Relaxed structures from a DFT study of Ni on Ru's site at the prismatic ⟨a⟩ edge dislocation in Ru (P63/mmc)

They can include metastable forms and reference structures, such as a clean host or a free molecule. Learned potentials proposed many of the starting structures, and made any amorphous part.

The defect in the dipole's cell (NiRu647), relaxed in PBEsol with the first 420 atoms held:
648
Lattice="36.5623 0 0 1.2785 27.9945 0 0 0 8.4954" pbc="T T T"
Ru 21.99 1.262 0.001
Ru 30.333 1.317 0.001
Ru 19.19 1.385 0.001
Ru 33.139 1.44 0.001
Ru 16.396 1.511 0.001
Ru 13.59 1.647 0.001
Ru 35.95 1.571 0.001
Ru 2.203 1.706 0.001
Ru 5.069 1.844 0.001
Ru 10.767 1.772 0.001
Ru 7.897 1.909 0.001
Ru 26.142 3.534 0.001
Ru 20.654 3.629 0.001
Ru 23.401 3.554 0.001
Ru 28.887 3.576 0.001
Ru 17.89 3.741 0.001
Ru 31.65 3.666 0.001
Ru 34.426 3.784 0.001
Ru 0.657 3.914 0.001
Ru 15.121 3.865 0.001
Ru 12.313 3.998 0.001
Ru 3.474 4.056 0.001
Ru 9.509 4.143 0.001
Ru 6.395 4.243 0.001
Ru 22.066 5.915 0.001
Ru 24.777 5.869 0.001
Ru 27.488 5.876 0.001
Ru 30.207 5.932 0.001
Ru 19.352 6 0.001
Ru 32.933 6.026 0.001
Ru 16.627 6.112 0.001
Ru 35.669 6.143 0.001
Ru 13.882 6.231 0.001
Ru 1.887 6.271 0.001
Ru 4.671 6.44 0
Ru 8.126 6.424 0.002
Ru 11.076 6.373 0.001
Ru 23.445 8.224 0.001
Ru 26.122 8.202 0.002
Ru 28.802 8.229 0.001
Ru 20.774 8.295 0.001
Ru 31.477 8.304 0.001
Ru 18.115 8.397 0.001
Ru 34.137 8.417 0.001
Ru 15.479 8.521 0.001
Ru 36.764 8.554 0.001
Ru 2.775 8.739 0.001
Ru 12.884 8.674 0.001
Ru 5.314 8.927 0
Ru 10.343 8.872 0.001
Ru 7.816 8.973 0
Ru 22.142 10.601 0.001
Ru 19.509 10.702 0.001
Ru 16.89 10.828 0.001
Ru 1.378 11.002 0.001
Ru 14.286 10.968 0.001
Ru 11.699 11.111 0
Ru 3.963 11.15 0
Ru 9.12 11.232 0
Ru 6.54 11.268 0
Ru 18.256 13.143 0.001
Ru 15.657 13.281 0.001
Ru 2.6 13.446 0.001
Ru 13.059 13.422 0.001
Ru 10.453 13.534 0
Ru 5.211 13.555 0
Ru 7.834 13.588 0
Ru 17.01 15.596 0.001
Ru 14.404 15.726 0.001
Ru 3.868 15.844 0.001
Ru 11.784 15.834 0.001
Ru 6.508 15.903 0
Ru 9.151 15.898 0
Ru 15.769 18.034 0.001
Ru 13.133 18.141 0.001
Ru 5.159 18.216 0.001
Ru 7.822 18.243 0
Ru 10.483 18.217 0.001
Ru 17.189 20.329 0.001
Ru 14.523 20.439 0.001
Ru 3.776 20.514 0.001
Ru 11.845 20.524 0.001
Ru 6.469 20.566 0.001
Ru 9.158 20.57 0.001
Ru 15.982 22.708 0.001
Ru 2.343 22.786 0.001
Ru 13.249 22.813 0.001
Ru 5.077 22.868 0.001
Ru 7.804 22.904 0.001
Ru 10.526 22.884 0.001
Ru 17.467 24.945 0.001
Ru 37.432 25.022 0.001
Ru 3.651 25.136 0.001
Ru 14.694 25.067 0.001
Ru 6.417 25.216 0.001
Ru 9.171 25.229 0.001
Ru 11.925 25.176 0.001
Ru 18.981 27.157 0.001
Ru 35.924 27.229 0.001
Ru 16.175 27.292 0.001
Ru 2.173 27.36 0.001
Ru 13.38 27.418 0.001
Ru 4.981 27.483 0.001
Ru 10.567 27.534 0.001
Ru 7.786 27.562 0.001
Ru 20.559 0.578 2.125
Ru 17.763 0.703 2.125
Ru 14.957 0.839 2.125
Ru 34.579 0.771 2.125
Ru 0.827 0.902 2.125
Ru 3.659 1.037 2.125
Ru 12.157 0.965 2.125
Ru 6.496 1.134 2.125
Ru 9.307 1.102 2.125
Ru 22.014 2.82 2.125
Ru 24.768 2.768 2.125
Ru 27.522 2.782 2.125
Ru 19.245 2.928 2.125
Ru 30.288 2.863 2.125
Ru 16.472 3.05 2.125
Ru 33.07 2.978 2.125
Ru 35.86 3.106 2.125
Ru 2.108 3.243 2.125
Ru 13.678 3.187 2.125
Ru 10.872 3.315 2.124
Ru 4.968 3.399 2.125
Ru 7.934 3.515 2.124
Ru 23.413 5.112 2.125
Ru 26.134 5.093 2.125
Ru 28.861 5.13 2.125
Ru 20.689 5.183 2.125
Ru 31.595 5.213 2.125
Ru 17.957 5.288 2.125
Ru 34.339 5.323 2.125
Ru 0.541 5.446 2.125
Ru 15.217 5.404 2.125
Ru 12.43 5.527 2.125
Ru 3.346 5.568 2.125
Ru 6.318 5.638 2.125
Ru 9.603 5.611 2.124
Ru 24.779 7.427 2.125
Ru 27.469 7.432 2.125
Ru 22.092 7.472 2.125
Ru 30.161 7.484 2.125
Ru 19.414 7.556 2.125
Ru 32.845 7.577 2.125
Ru 16.748 7.666 2.125
Ru 35.508 7.695 2.125
Ru 1.57 7.84 2.125
Ru 14.112 7.795 2.125
Ru 4.108 8.04 2.125
Ru 6.596 8.019 2.122
Ru 11.534 7.96 2.124
Ru 9.025 8.075 2.125
Ru 20.803 9.855 2.125
Ru 18.169 9.961 2.125
Ru 15.552 10.085 2.125
Ru 36.681 10.11 2.125
Ru 12.957 10.219 2.124
Ru 2.706 10.267 2.124
Ru 5.28 10.43 2.124
Ru 10.38 10.374 2.124
Ru 7.823 10.495 2.124
Ru 19.533 12.269 2.125
Ru 16.926 12.399 2.125
Ru 14.328 12.541 2.125
Ru 1.331 12.571 2.125
Ru 3.927 12.704 2.124
Ru 11.735 12.678 2.124
Ru 6.529 12.803 2.124
Ru 9.135 12.777 2.124
Ru 18.28 14.714 2.125
Ru 15.679 14.852 2.125
Ru 2.579 14.997 2.124
Ru 13.073 14.981 2.124
Ru 5.198 15.096 2.124
Ru 7.83 15.126 2.124
Ru 10.457 15.081 2.124
Ru 17.046 17.167 2.125
Ru 14.427 17.294 2.125
Ru 3.847 17.399 2.124
Ru 11.796 17.395 2.124
Ru 6.497 17.454 2.124
Ru 9.149 17.451 2.124
Ru 15.822 19.598 2.125
Ru 13.163 19.7 2.124
Ru 5.136 19.769 2.124
Ru 7.815 19.795 2.124
Ru 10.493 19.772 2.124
Ru 17.312 21.883 2.125
Ru 14.585 21.995 2.125
Ru 3.73 22.066 2.125
Ru 6.45 22.121 2.124
Ru 9.16 22.127 2.124
Ru 11.872 22.081 2.124
Ru 18.818 24.131 2.125
Ru 2.289 24.333 2.125
Ru 16.049 24.255 2.125
Ru 5.052 24.422 2.124
Ru 10.537 24.442 2.125
Ru 13.284 24.367 2.125
Ru 7.796 24.463 2.124
Ru 20.35 26.348 2.125
Ru 17.544 26.485 2.125
Ru 14.748 26.611 2.125
Ru 37.363 26.559 2.125
Ru 3.606 26.682 2.125
Ru 11.949 26.733 2.125
Ru 6.4 26.777 2.125
Ru 9.174 26.795 2.124
Ru 21.99 1.262 4.249
Ru 30.333 1.317 4.249
Ru 19.19 1.385 4.249
Ru 33.139 1.44 4.249
Ru 16.396 1.511 4.249
Ru 13.59 1.647 4.249
Ru 35.95 1.571 4.249
Ru 2.203 1.706 4.249
Ru 5.069 1.844 4.248
Ru 10.767 1.772 4.249
Ru 7.897 1.909 4.248
Ru 26.142 3.534 4.249
Ru 20.654 3.629 4.249
Ru 23.401 3.554 4.249
Ru 28.887 3.576 4.249
Ru 17.89 3.741 4.249
Ru 31.65 3.666 4.249
Ru 34.426 3.784 4.249
Ru 0.657 3.914 4.249
Ru 15.121 3.864 4.249
Ru 12.313 3.998 4.249
Ru 3.474 4.056 4.248
Ru 9.509 4.143 4.249
Ru 6.395 4.243 4.249
Ru 22.066 5.915 4.249
Ru 24.777 5.869 4.249
Ru 27.488 5.876 4.249
Ru 30.207 5.932 4.249
Ru 19.352 6 4.249
Ru 32.933 6.026 4.249
Ru 16.627 6.112 4.249
Ru 35.669 6.143 4.249
Ru 13.882 6.231 4.248
Ru 1.887 6.271 4.248
Ru 4.671 6.439 4.248
Ru 8.126 6.424 4.25
Ru 11.076 6.373 4.249
Ru 23.445 8.224 4.249
Ru 26.122 8.202 4.249
Ru 28.802 8.229 4.249
Ru 20.774 8.295 4.249
Ru 31.477 8.304 4.249
Ru 18.115 8.397 4.249
Ru 34.137 8.417 4.249
Ru 15.479 8.521 4.249
Ru 36.764 8.554 4.249
Ru 2.775 8.739 4.248
Ru 12.884 8.674 4.248
Ru 5.314 8.927 4.248
Ru 10.343 8.872 4.249
Ru 7.816 8.973 4.247
Ru 22.142 10.601 4.249
Ru 19.509 10.702 4.249
Ru 16.89 10.828 4.249
Ru 1.378 11.002 4.248
Ru 14.286 10.968 4.249
Ru 11.699 11.111 4.248
Ru 3.963 11.15 4.248
Ru 9.12 11.232 4.248
Ru 6.54 11.268 4.248
Ru 18.256 13.143 4.249
Ru 15.657 13.281 4.249
Ru 2.6 13.446 4.248
Ru 13.059 13.422 4.248
Ru 10.453 13.534 4.248
Ru 5.211 13.555 4.248
Ru 7.834 13.588 4.248
Ru 17.01 15.596 4.249
Ru 14.404 15.726 4.248
Ru 3.868 15.844 4.248
Ru 11.784 15.834 4.248
Ru 6.508 15.903 4.248
Ru 9.151 15.898 4.248
Ru 15.769 18.034 4.249
Ru 13.133 18.141 4.248
Ru 5.159 18.216 4.248
Ru 7.822 18.243 4.248
Ru 10.483 18.217 4.248
Ru 17.189 20.329 4.249
Ru 14.523 20.439 4.248
Ru 3.776 20.514 4.248
Ru 11.845 20.524 4.248
Ru 6.469 20.566 4.248
Ru 9.158 20.57 4.248
Ru 15.982 22.708 4.249
Ru 2.343 22.786 4.249
Ru 13.249 22.813 4.248
Ru 5.077 22.868 4.248
Ru 7.804 22.904 4.248
Ru 10.526 22.884 4.248
Ru 17.467 24.945 4.249
Ru 37.432 25.022 4.249
Ru 3.651 25.136 4.249
Ru 14.694 25.067 4.249
Ru 6.417 25.216 4.248
Ru 9.171 25.229 4.248
Ru 11.925 25.176 4.248
Ru 18.981 27.157 4.249
Ru 35.924 27.229 4.249
Ru 16.175 27.292 4.249
Ru 2.173 27.36 4.249
Ru 13.38 27.418 4.249
Ru 4.981 27.483 4.249
Ru 10.567 27.534 4.248
Ru 7.786 27.562 4.248
Ru 20.559 0.578 6.373
Ru 17.763 0.703 6.373
Ru 14.957 0.839 6.372
Ru 34.579 0.771 6.373
Ru 0.827 0.902 6.372
Ru 3.659 1.037 6.372
Ru 12.157 0.965 6.373
Ru 6.496 1.134 6.372
Ru 9.307 1.102 6.372
Ru 22.014 2.82 6.373
Ru 24.768 2.768 6.373
Ru 27.522 2.782 6.373
Ru 19.245 2.928 6.373
Ru 30.288 2.863 6.373
Ru 16.472 3.05 6.373
Ru 33.07 2.978 6.373
Ru 35.86 3.106 6.372
Ru 2.108 3.243 6.372
Ru 13.678 3.187 6.373
Ru 10.872 3.315 6.372
Ru 4.968 3.399 6.372
Ru 7.934 3.515 6.372
Ru 23.413 5.112 6.373
Ru 26.134 5.093 6.373
Ru 28.861 5.13 6.373
Ru 20.689 5.183 6.373
Ru 31.595 5.213 6.373
Ru 17.957 5.288 6.373
Ru 34.339 5.323 6.372
Ru 0.541 5.446 6.372
Ru 15.217 5.404 6.373
Ru 12.43 5.527 6.373
Ru 3.346 5.568 6.373
Ru 6.318 5.638 6.373
Ru 9.602 5.611 6.372
Ru 24.779 7.427 6.373
Ru 27.469 7.432 6.373
Ru 22.092 7.472 6.373
Ru 30.161 7.484 6.373
Ru 19.414 7.556 6.373
Ru 32.845 7.577 6.372
Ru 16.748 7.666 6.373
Ru 35.508 7.695 6.373
Ru 1.57 7.84 6.373
Ru 14.112 7.795 6.372
Ru 4.108 8.04 6.372
Ru 6.596 8.019 6.37
Ru 11.534 7.96 6.372
Ru 9.025 8.075 6.372
Ru 20.803 9.855 6.373
Ru 18.169 9.961 6.373
Ru 15.552 10.085 6.372
Ru 36.681 10.11 6.372
Ru 12.957 10.219 6.372
Ru 2.706 10.267 6.372
Ru 5.28 10.43 6.371
Ru 10.38 10.374 6.372
Ru 7.823 10.495 6.371
Ru 19.533 12.269 6.373
Ru 16.926 12.399 6.372
Ru 14.328 12.541 6.372
Ru 1.331 12.571 6.372
Ru 3.927 12.704 6.372
Ru 11.735 12.678 6.372
Ru 6.529 12.803 6.371
Ru 9.135 12.777 6.371
Ru 18.28 14.714 6.372
Ru 15.679 14.852 6.372
Ru 2.579 14.997 6.372
Ru 13.073 14.981 6.372
Ru 5.198 15.096 6.371
Ru 7.83 15.126 6.372
Ru 10.457 15.081 6.371
Ru 17.046 17.167 6.372
Ru 14.427 17.294 6.372
Ru 3.847 17.399 6.372
Ru 11.796 17.395 6.372
Ru 6.497 17.454 6.372
Ru 9.149 17.451 6.372
Ru 15.822 19.598 6.372
Ru 13.163 19.7 6.372
Ru 5.136 19.769 6.372
Ru 7.815 19.795 6.372
Ru 10.493 19.772 6.372
Ru 17.312 21.883 6.372
Ru 14.585 21.995 6.372
Ru 3.73 22.066 6.372
Ru 6.45 22.121 6.372
Ru 9.16 22.127 6.372
Ru 11.872 22.081 6.372
Ru 18.818 24.131 6.372
Ru 2.289 24.333 6.372
Ru 16.049 24.255 6.372
Ru 5.052 24.422 6.372
Ru 10.537 24.442 6.372
Ru 13.284 24.367 6.372
Ru 7.796 24.463 6.372
Ru 20.35 26.348 6.372
Ru 17.544 26.485 6.372
Ru 14.748 26.611 6.372
Ru 37.363 26.559 6.372
Ru 3.606 26.682 6.372
Ru 11.949 26.733 6.372
Ru 6.4 26.777 6.372
Ru 9.174 26.795 6.372
Ru 24.765 1.203 0.001
Ru 27.539 1.22 0.001
Ru 24.788 10.546 0.002
Ru 27.44 10.543 0.001
Ru 30.09 10.599 0.002
Ru 32.725 10.703 0.001
Ru 35.344 10.843 0.001
Ru 23.48 12.918 0.003
Ru 26.107 12.874 0.003
Ru 28.74 12.896 0.001
Ru 20.864 13.018 0.002
Ru 31.359 13.003 0.003
Ru 33.964 13.139 0.002
Ru 36.563 13.297 0.001
Ru 24.806 15.224 0.002
Ru 27.411 15.192 0.003
Ru 22.205 15.321 0.002
Ru 30.01 15.29 0.002
Ru 32.606 15.428 0
Ru 19.611 15.456 0.001
Ru 35.2 15.591 0.001
Ru 1.245 15.733 0.001
Ru 26.128 17.5 0.001
Ru 23.569 17.628 0.002
Ru 28.662 17.572 0.002
Ru 31.228 17.726 0
Ru 20.988 17.778 0.002
Ru 18.389 17.91 0.002
Ru 33.814 17.889 0.001
Ru 36.427 18.026 0.001
Ru 2.503 18.141 0.001
Ru 24.935 19.913 0.021
Ru 22.421 20.04 0.005
Ru 27.368 19.986 0.013
Ru 19.833 20.201 0.002
Ru 32.356 20.155 0.006
Ru 34.983 20.303 0.004
Ru 1.088 20.422 0.002
Ru 24.341 22.38 0
Ru 27.581 22.373 0.005
Ru 30.576 22.414 0.001
Ru 21.508 22.469 0.001
Ru 33.388 22.55 0.003
Ru 18.722 22.59 0.001
Ru 36.157 22.676 0.001
Ru 25.987 24.495 0
Ru 23.071 24.68 0
Ru 31.814 24.745 0.005
Ru 20.259 24.809 0.001
Ru 34.637 24.891 0.001
Ru 24.628 26.899 0.001
Ru 27.442 26.863 0.001
Ru 21.782 27.029 0.001
Ru 30.278 26.958 0.002
Ru 33.107 27.091 0.001
Ru 26.152 0.435 2.125
Ru 23.37 0.465 2.125
Ru 28.956 0.513 2.125
Ru 31.763 0.635 2.125
Ru 23.454 9.781 2.125
Ru 26.115 9.755 2.125
Ru 28.779 9.782 2.125
Ru 31.433 9.859 2.125
Ru 34.069 9.975 2.125
Ru 24.786 12.098 2.125
Ru 27.43 12.094 2.126
Ru 22.154 12.165 2.125
Ru 30.069 12.152 2.125
Ru 32.693 12.262 2.125
Ru 35.299 12.411 2.125
Ru 26.111 14.421 2.126
Ru 28.729 14.433 2.126
Ru 23.489 14.466 2.126
Ru 20.881 14.578 2.125
Ru 31.331 14.567 2.126
Ru 33.934 14.701 2.125
Ru 36.533 14.861 2.125
Ru 27.415 16.723 2.126
Ru 24.833 16.777 2.126
Ru 29.977 16.833 2.126
Ru 22.25 16.89 2.126
Ru 19.657 17.03 2.125
Ru 32.557 17.001 2.125
Ru 35.153 17.158 2.125
Ru 1.209 17.295 2.125
Ru 26.191 19.019 2.128
Ni 28.631 19.039 2.126
Ru 23.625 19.131 2.125
Ru 21.067 19.324 2.125
Ru 31.116 19.253 2.125
Ru 33.71 19.444 2.125
Ru 18.465 19.475 2.125
Ru 36.356 19.582 2.125
Ru 2.457 19.695 2.125
Ru 29.237 21.519 2.125
Ru 22.862 21.629 2.124
Ru 25.786 21.56 2.126
Ru 32.032 21.72 2.125
Ru 20.056 21.764 2.125
Ru 34.824 21.855 2.125
Ru 1.001 21.973 2.125
Ru 27.52 23.762 2.123
Ru 24.43 23.857 2.124
Ru 30.432 23.91 2.125
Ru 21.627 23.999 2.124
Ru 33.274 24.08 2.125
Ru 36.07 24.214 2.125
Ru 26.036 26.093 2.125
Ru 28.872 26.149 2.125
Ru 23.172 26.225 2.125
Ru 31.727 26.288 2.125
Ru 34.548 26.425 2.125
Ru 24.765 1.203 4.249
Ru 27.539 1.221 4.249
Ru 24.788 10.546 4.249
Ru 27.44 10.543 4.249
Ru 30.09 10.598 4.25
Ru 32.725 10.704 4.249
Ru 35.344 10.843 4.248
Ru 23.48 12.918 4.248
Ru 26.107 12.874 4.248
Ru 20.864 13.018 4.249
Ru 31.359 13.003 4.248
Ru 33.964 13.139 4.248
Ru 36.563 13.298 4.249
Ru 27.411 15.192 4.25
Ru 22.205 15.321 4.249
Ru 30.01 15.29 4.25
Ru 19.611 15.456 4.249
Ru 35.2 15.591 4.249
Ru 1.245 15.733 4.248
Ru 20.988 17.778 4.248
Ru 18.389 17.91 4.249
Ru 33.814 17.889 4.249
Ru 36.427 18.026 4.248
Ru 2.503 18.141 4.248
Ru 24.935 19.91 4.229
Ru 22.421 20.041 4.246
Ru 19.833 20.201 4.248
Ru 32.355 20.155 4.244
Ru 34.982 20.303 4.246
Ru 1.088 20.422 4.248
Ru 24.336 22.381 4.249
Ru 27.585 22.376 4.241
Ru 30.575 22.414 4.248
Ru 21.508 22.469 4.248
Ru 33.389 22.55 4.247
Ru 18.722 22.59 4.249
Ru 36.157 22.675 4.249
Ru 25.986 24.495 4.25
Ru 23.071 24.681 4.25
Ru 31.813 24.745 4.244
Ru 20.259 24.809 4.249
Ru 34.637 24.891 4.249
Ru 24.628 26.899 4.249
Ru 27.442 26.863 4.249
Ru 21.782 27.03 4.249
Ru 30.278 26.959 4.248
Ru 33.107 27.091 4.249
Ru 28.74 12.896 4.25
Ru 24.806 15.224 4.25
Ru 32.606 15.428 4.251
Ru 26.128 17.5 4.254
Ru 23.568 17.628 4.25
Ru 28.662 17.573 4.252
Ru 31.228 17.726 4.251
Ru 29.82 19.933 4.255
Ru 27.366 19.989 4.251
Ru 28.961 24.591 4.251
Ru 26.152 0.436 6.373
Ru 23.37 0.465 6.373
Ru 28.957 0.514 6.373
Ru 31.764 0.636 6.373
Ru 23.454 9.781 6.373
Ru 26.115 9.755 6.373
Ru 28.779 9.781 6.373
Ru 31.433 9.858 6.373
Ru 34.07 9.974 6.373
Ru 24.786 12.099 6.373
Ru 27.429 12.093 6.373
Ru 22.153 12.165 6.373
Ru 30.07 12.153 6.373
Ru 32.693 12.263 6.373
Ru 35.299 12.409 6.372
Ru 26.105 14.41 6.374
Ru 28.729 14.44 6.374
Ru 23.486 14.464 6.373
Ru 20.88 14.576 6.373
Ru 31.337 14.553 6.373
Ru 33.937 14.701 6.373
Ru 36.535 14.86 6.373
Ru 27.403 16.728 6.374
Ru 24.825 16.768 6.374
Ru 29.974 16.839 6.374
Ru 22.245 16.89 6.373
Ru 19.655 17.03 6.373
Ru 32.558 16.997 6.373
Ru 35.155 17.157 6.373
Ru 1.21 17.295 6.372
Ru 26.13 19.027 6.377
Ru 23.61 19.133 6.373
Ru 28.626 19.058 6.375
Ru 21.064 19.325 6.373
Ru 31.159 19.265 6.373
Ru 33.729 19.446 6.373
Ru 18.464 19.475 6.373
Ru 36.359 19.583 6.373
Ru 2.458 19.695 6.372
Ru 22.86 21.624 6.372
Ru 25.824 21.562 6.36
Ru 29.246 21.552 6.373
Ru 32.045 21.725 6.373
Ru 20.058 21.765 6.373
Ru 34.825 21.856 6.373
Ru 1.003 21.973 6.372
Ru 27.524 23.758 6.371
Ru 24.433 23.851 6.372
Ru 30.455 23.93 6.373
Ru 21.626 23.998 6.372
Ru 33.274 24.083 6.373
Ru 36.072 24.215 6.373
Ru 26.035 26.093 6.372
Ru 23.173 26.224 6.372
Ru 28.872 26.152 6.373
Ru 31.729 26.286 6.373
Ru 34.549 26.426 6.373
Ru 29.821 19.934 8.49
Ru 28.96 24.589 8.493
